Relaxed structures: F-43m GaN(110) on Pnma YCrO3(001)

3 cells of GaN(110) on 1 of YCrO3(001), with [1-1-2] along [100]; the film is strained by +0.4% and −3.4% in the plane and +0.8% along its normal. The learned potential PET-MAD placed the film on the substrate, for up to three pairs of terminations. DFT then relaxed up to 6 Å on each side of the interface, with the rest of the substrate held and the rest of the film rigid, and the same atoms of each slab alone.

The interface (14 Cr, 36 Ga, 36 N, 42 O and 14 Y atoms), relaxed in r2SCAN+rVV10:
142
Lattice="5.5269 0 0 0 7.5238 0 0 0 50.4" pbc="T T F"
O 1.85 0.173 6.915
O 1.851 3.59 6.912
O 0.123 5.643 7.318
Y 2.945 1.884 7.7
Y 2.452 5.644 7.718
Cr 0.182 3.793 7.814
Cr 0.181 7.495 7.816
O 5.232 1.882 7.984
O 3.908 4.142 8.772
O 3.91 7.143 8.772
O 1.081 4.106 9.485
O 1.082 7.176 9.484
O 2.55 1.881 9.845
Y 5.151 5.642 10.253
Cr 2.779 3.77 10.395
Cr 2.78 7.517 10.394
Y 0.353 1.881 10.479
O 2.974 5.643 10.946
O 4.425 0.43 11.424
O 4.425 3.331 11.425
O 1.667 0.408 12.01
O 1.667 3.354 12.01
O 0.196 5.643 12.461
Y 3.141 1.881 12.923
Cr 0 0 13.018
Cr 0 3.762 13.018
Y 2.386 5.643 13.113
O 5.331 1.881 13.575
O 3.859 4.17 14.026
O 3.859 7.116 14.026
O 1.096 4.17 14.623
O 1.096 7.116 14.623
O 2.567 1.881 15.074
Y 5.15 5.643 15.536
Cr 2.764 0 15.631
Cr 2.764 3.762 15.631
Y 0.377 1.881 15.726
O 2.96 5.643 16.188
O 4.431 0.408 16.639
O 4.431 3.354 16.639
O 1.667 0.408 17.237
O 1.667 3.354 17.237
O 0.196 5.643 17.688
Y 3.141 1.881 18.149
Cr 0 0 18.245
Cr 0 3.762 18.245
Y 2.386 5.643 18.34
O 5.331 1.881 18.802
O 3.855 4.137 19.257
O 3.883 7.145 19.287
O 1.1 7.086 19.8
O 1.08 4.14 19.868
O 2.554 1.901 20.303
Cr 2.711 0.041 20.84
Y 5.173 5.63 20.787
Cr 2.766 3.739 20.87
Y 0.259 1.947 20.969
O 2.934 5.655 21.271
O 4.473 3.462 21.913
O 4.214 0.385 22.152
O 1.437 0.554 22.229
O 1.694 3.408 22.556
O 0.251 5.663 22.953
Y 2.547 5.54 23.374
Y 2.912 1.777 23.559
Cr 0.012 3.823 23.642
Cr 0.144 7.518 23.55
O 5.376 1.892 24.149
O 3.817 4.135 24.373
O 1.854 7.284 24.492
N 1.14 4.478 25.586
N 4.817 7.029 25.652
Ga 4.801 1.385 25.928
N 2.995 1.957 25.873
Ga 1.054 6.382 25.945
Ga 2.925 3.819 25.976
Ga 0.247 3.911 27.3
Ga 3.916 6.426 27.292
Ga 2.079 1.353 27.4
N 0.266 2.008 27.418
N 3.942 4.521 27.419
N 2.072 6.966 27.444
N 1.161 4.479 28.949
N 4.84 7.005 28.946
Ga 4.845 1.396 29.001
N 3.005 1.985 29.002
Ga 3.013 3.901 29.007
Ga 1.151 6.391 29.022
Ga 2.086 1.386 30.588
N 0.244 1.978 30.593
Ga 0.247 3.891 30.569
N 3.933 4.494 30.594
Ga 3.93 6.41 30.564
N 2.083 6.994 30.598
Ga 4.849 1.383 32.182
N 3.004 1.977 32.182
Ga 3.007 3.891 32.182
N 1.162 4.485 32.182
Ga 1.164 6.399 32.182
N 4.847 6.993 32.182
Ga 2.086 1.383 33.785
N 0.241 1.977 33.785
Ga 0.243 3.891 33.785
N 3.926 4.485 33.785
Ga 3.928 6.399 33.785
N 2.083 6.993 33.785
Ga 4.849 1.383 35.388
N 3.004 1.977 35.387
Ga 3.007 3.891 35.388
N 1.162 4.485 35.387
Ga 1.164 6.399 35.388
N 4.847 6.993 35.387
Ga 2.086 1.383 36.99
N 0.241 1.977 36.99
Ga 0.243 3.891 36.99
N 3.926 4.485 36.99
Ga 3.928 6.399 36.99
N 2.083 6.993 36.99
Ga 4.849 1.383 38.593
N 3.004 1.977 38.593
Ga 3.007 3.891 38.593
N 1.162 4.485 38.593
Ga 1.164 6.399 38.593
N 4.847 6.993 38.593
Ga 2.077 1.379 40.172
N 0.233 1.972 40.199
Ga 0.235 3.887 40.172
N 3.917 4.48 40.199
Ga 3.919 6.395 40.172
N 2.075 6.988 40.199
Ga 4.838 1.375 41.834
N 3.009 1.98 41.791
Ga 2.996 3.883 41.834
N 1.167 4.488 41.791
Ga 1.153 6.391 41.834
N 4.851 6.996 41.791
Ga 1.902 1.269 43.183
Ga 0.06 3.777 43.183
Ga 3.744 6.285 43.183
N 0.233 1.974 43.425
N 3.917 4.482 43.425
N 2.075 6.99 43.425

The strained slab of F-43m GaN(110) alone (36 Ga and 36 N atoms), relaxed in r2SCAN+rVV10:
72
Lattice="5.5269 0 0 0 7.5238 0 0 0 30.72" pbc="T T F"
N 3.003 1.936 6.519
N 1.16 4.444 6.519
N 4.845 6.952 6.519
Ga 4.677 1.233 6.754
Ga 2.835 3.741 6.754
Ga 0.992 6.249 6.754
Ga 2.084 1.341 8.114
Ga 0.242 3.849 8.114
Ga 3.926 6.357 8.114
N 0.255 1.945 8.154
N 3.939 4.453 8.154
N 2.097 6.961 8.154
Ga 4.849 1.345 9.772
N 3.005 1.938 9.752
Ga 3.006 3.853 9.772
N 1.163 4.446 9.752
Ga 1.164 6.361 9.772
N 4.847 6.954 9.752
Ga 2.091 1.349 11.351
N 0.248 1.942 11.358
Ga 0.249 3.857 11.351
N 3.933 4.45 11.358
Ga 3.934 6.365 11.351
N 2.09 6.958 11.358
Ga 4.853 1.348 12.953
N 3.008 1.942 12.953
Ga 3.011 3.856 12.953
N 1.166 4.45 12.953
Ga 1.168 6.364 12.953
N 4.851 6.958 12.953
Ga 2.09 1.348 14.556
N 0.245 1.942 14.556
Ga 0.247 3.856 14.556
N 3.93 4.45 14.556
Ga 3.932 6.364 14.556
N 2.087 6.958 14.556
Ga 4.853 1.348 16.159
N 3.008 1.942 16.159
Ga 3.011 3.856 16.159
N 1.166 4.45 16.159
Ga 1.168 6.364 16.159
N 4.851 6.958 16.159
Ga 2.09 1.348 17.762
N 0.245 1.942 17.761
Ga 0.247 3.856 17.762
N 3.93 4.45 17.761
Ga 3.932 6.364 17.762
N 2.087 6.958 17.761
Ga 4.853 1.348 19.364
N 3.008 1.942 19.364
Ga 3.011 3.856 19.364
N 1.166 4.45 19.364
Ga 1.168 6.364 19.364
N 4.851 6.958 19.364
Ga 2.081 1.344 20.943
Ga 0.239 3.852 20.943
Ga 3.923 6.36 20.943
N 0.237 1.937 20.97
N 3.921 4.445 20.97
N 2.079 6.953 20.97
Ga 4.842 1.341 22.605
N 3.013 1.945 22.562
Ga 3 3.848 22.605
N 1.171 4.453 22.562
Ga 1.157 6.356 22.605
N 4.855 6.961 22.562
Ga 1.906 1.234 23.954
Ga 0.064 3.742 23.954
Ga 3.748 6.25 23.954
N 0.237 1.939 24.196
N 3.921 4.447 24.196
N 2.079 6.955 24.196
